Relaxed structures: KH3Cu2Se2O10

One point defect at a time was put into KH3Cu2Se2O10: H vacancy (2-fold site); Cu vacancy. The perfect cell has 36 atoms. Its lattice was held, and the atoms relaxed.

KH3Cu2Se2O10 (C2/m), spin-polarized, relaxed in r2SCAN:
{"group": "C2/m", "cell": {"a": 9.128, "b": 6.422, "c": 7.898, "beta": 117.76}, "sites": [["Cu", "4f", 0.25, 0.25, 0.5], ["H", "2c", 0, 0, 0.5], ["H", "4i", 0.197, 0, 0.7065], ["K", "2a", 0, 0, 0], ["O", "4i", 0.1508, 0, 0.5673], ["O", "4i", 0.1867, 0.5, 0.671], ["O", "4i", 0.1974, 0.5, 0.017], ["O", "8j", 0.0412, 0.2876, 0.271], ["Se", "4i", 0.0771, 0.5, 0.7881]]}

KH3Cu2Se2O10 (C2/m), spin-polarized, relaxed in PBEsol:
{"group": "C2/m", "cell": {"a": 9.161, "b": 6.457, "c": 7.84, "beta": 118.57}, "sites": [["Cu", "4f", 0.25, 0.25, 0.5], ["H", "2c", 0, 0, 0.5], ["H", "4i", 0.2033, 0, 0.7113], ["K", "2a", 0, 0, 0], ["O", "4i", 0.1521, 0, 0.5671], ["O", "4i", 0.1859, 0.5, 0.6693], ["O", "4i", 0.2042, 0.5, 0.0237], ["O", "8j", 0.0411, 0.2868, 0.2674], ["Se", "4i", 0.0784, 0.5, 0.7899]]}

KH3Cu2Se2O10 (C2/m), spin-polarized, relaxed in r2SCAN+D3(BJ):
{"group": "C2/m", "cell": {"a": 9.094, "b": 6.377, "c": 7.836, "beta": 117.75}, "sites": [["Cu", "4f", 0.25, 0.25, 0.5], ["H", "2c", 0, 0, 0.5], ["H", "4i", 0.1974, 0, 0.7091], ["K", "2a", 0, 0, 0], ["O", "4i", 0.1511, 0, 0.5687], ["O", "4i", 0.188, 0.5, 0.6717], ["O", "4i", 0.1994, 0.5, 0.0206], ["O", "8j", 0.0401, 0.2863, 0.2695], ["Se", "4i", 0.0783, 0.5, 0.7899]]}

A neutral H vacancy (2-fold site) in KH3Cu2Se2O10 (C2/m), 36-atom cell, spin-polarized, relaxed in PBEsol:
{"group": "C2/m", "cell": {"a": 13.87, "b": 6.457, "c": 9.161, "beta": 96.88}, "sites": [["Cu", "8j", 0.0052, 0.2467, 0.745], ["H", "2d", 0, 0.5, 0.5], ["H", "4i", 0.102, 0.5, 0.3969], ["H", "4i", 0.1061, 0, 0.8815], ["K", "4i", 0.2455, 0, 0.2371], ["O", "4i", 0.0295, 0.5, 0.3784], ["O", "4i", 0.0347, 0, 0.8541], ["O", "4i", 0.0842, 0.5, 0.9009], ["O", "4i", 0.0882, 0, 0.4007], ["O", "4i", 0.233, 0.5, 0.4436], ["O", "4i", 0.2426, 0, 0.9315], ["O", "8j", 0.1107, 0.2862, 0.1614], ["O", "8j", 0.1215, 0.2163, 0.6546], ["Se", "4i", 0.1398, 0.5, 0.0715], ["Se", "4i", 0.1503, 0, 0.5658]]}

A neutral H vacancy (2-fold site) in KH3Cu2Se2O10 (C2/m), 36-atom cell, spin-polarized, relaxed in r2SCAN+D3(BJ) (doubtful):
{"group": "C2/m", "cell": {"a": 13.986, "b": 6.377, "c": 9.094, "beta": 97.39}, "sites": [["Cu", "8j", 0.0046, 0.2462, 0.7483], ["H", "2d", 0, 0.5, 0.5], ["H", "4i", 0.1027, 0.5, 0.405], ["H", "4i", 0.1064, 0, 0.895], ["K", "4i", 0.2462, 0, 0.2413], ["O", "4i", 0.0325, 0.5, 0.3816], ["O", "4i", 0.0374, 0, 0.8631], ["O", "4i", 0.0814, 0.5, 0.8922], ["O", "4i", 0.083, 0, 0.3932], ["O", "4i", 0.2384, 0.5, 0.4503], ["O", "4i", 0.2446, 0, 0.9411], ["O", "8j", 0.1107, 0.2862, 0.1517], ["O", "8j", 0.1185, 0.2166, 0.6467], ["Se", "4i", 0.1401, 0.5, 0.0647], ["Se", "4i", 0.147, 0, 0.5605]]}

A neutral Cu vacancy in KH3Cu2Se2O10 (C2/m), 36-atom cell, spin-polarized, relaxed in r2SCAN:
35
Lattice="0 -6.4224 0 0.8794 3.2112 6.9897 -9.128 0 -0.0088" pbc="T T T"
K -4.564 -3.211 -0.004
K 0 0 0
O -2.941 -6.277 0.1
O -7.354 -3.482 0.055
Se -1.483 -3.26 1.513
Se -6.034 -0.019 1.499
O -0.639 -4.591 1.812
O -5.196 -5.055 1.898
H -7.595 -3.16 1.939
O -5.109 -1.39 1.929
O -0.646 -1.829 1.999
H -3.002 -0.092 2.085
O -2.925 -3.249 2.335
O -7.46 -0.065 2.263
O -7.602 -3.022 2.909
O -3.118 -0.088 3.057
H -6.666 -3.004 3.254
Cu -4.124 -1.606 3.49
Cu 0.44 -1.606 3.495
Cu -4.124 1.606 3.49
H -1.582 -0.207 3.727
O -5.131 -3.123 3.924
O -0.647 -0.19 4.072
O -5.323 0.038 4.646
O -0.789 -3.146 4.717
H -5.246 -3.119 4.895
O -7.603 -1.382 4.981
H -0.654 -0.051 5.042
O -3.14 -1.821 5.052
O -3.052 1.844 5.083
O -7.61 1.38 5.169
Se -2.215 -3.192 5.482
Se -6.766 0.049 5.467
O -0.895 0.271 6.926
O -5.307 3.066 6.88

A neutral Cu vacancy in KH3Cu2Se2O10 (C2/m), 36-atom cell, spin-polarized, relaxed in PBEsol:
35
Lattice="0 -6.4565 0 0.8531 3.2283 6.8822 -9.1607 0 0.0298" pbc="T T T"
K -4.58 -3.228 0.015
K 0 0 0
O -7.36 -3.487 0.142
O -2.928 -6.333 0.165
Se -1.491 -3.284 1.478
Se -6.061 -0.007 1.483
O -0.632 -4.616 1.776
O -5.186 -5.073 1.863
H -7.616 -3.111 1.883
O -0.648 -1.832 1.94
O -5.132 -1.396 1.891
H -3.062 -0.066 2.043
O -2.941 -3.265 2.307
O -7.487 -0.032 2.262
O -7.63 -2.999 2.877
O -3.156 -0.071 3.036
H -6.679 -2.983 3.235
Cu 0.427 -1.614 3.441
Cu -4.154 -1.614 3.456
Cu -4.154 1.614 3.456
H -1.629 -0.245 3.677
O -5.152 -3.157 3.876
O -0.678 -0.229 4.035
O -0.82 -3.196 4.649
O -5.367 0.037 4.605
H -5.245 -3.162 4.869
O -3.176 -1.832 5.021
O -7.66 -1.397 4.972
H -0.691 -0.117 5.029
O -3.121 1.845 5.049
O -7.676 1.387 5.136
Se -2.247 -3.221 5.429
Se -6.817 0.056 5.434
O -5.38 3.105 6.747
O -0.948 0.259 6.77

A neutral Cu vacancy in KH3Cu2Se2O10 (C2/m), 36-atom cell, spin-polarized, relaxed in r2SCAN+D3(BJ):
35
Lattice="0 -6.3774 0 0.8842 3.1887 6.9368 -9.0939 0 -0.0194" pbc="T T T"
K -4.547 -3.189 -0.01
K 0 0 0
O -2.918 -6.239 0.117
O -7.328 -3.439 0.064
Se -1.477 -3.246 1.496
Se -6.019 -0.015 1.471
O -0.642 -4.577 1.81
O -5.183 -5.008 1.87
H -7.552 -3.139 1.899
O -5.097 -1.383 1.899
O -0.646 -1.815 1.975
H -2.98 -0.091 2.042
O -7.443 -0.056 2.238
O -2.923 -3.227 2.314
O -7.569 -3.01 2.871
O -3.095 -0.085 3.014
H -6.636 -2.996 3.226
Cu -4.105 -1.594 3.459
Cu 0.442 -1.594 3.468
Cu -4.105 1.594 3.459
H -1.573 -0.192 3.692
O -5.115 -3.104 3.904
O -0.641 -0.179 4.047
O -5.287 0.039 4.604
O -0.767 -3.132 4.68
H -5.23 -3.098 4.876
O -7.563 -1.374 4.942
O -3.112 -1.805 5.018
H -0.658 -0.05 5.019
O -3.027 1.819 5.047
O -7.568 1.389 5.107
Se -2.191 -3.174 5.447
Se -6.732 0.058 5.421
O -5.291 3.051 6.8
O -0.882 0.25 6.853
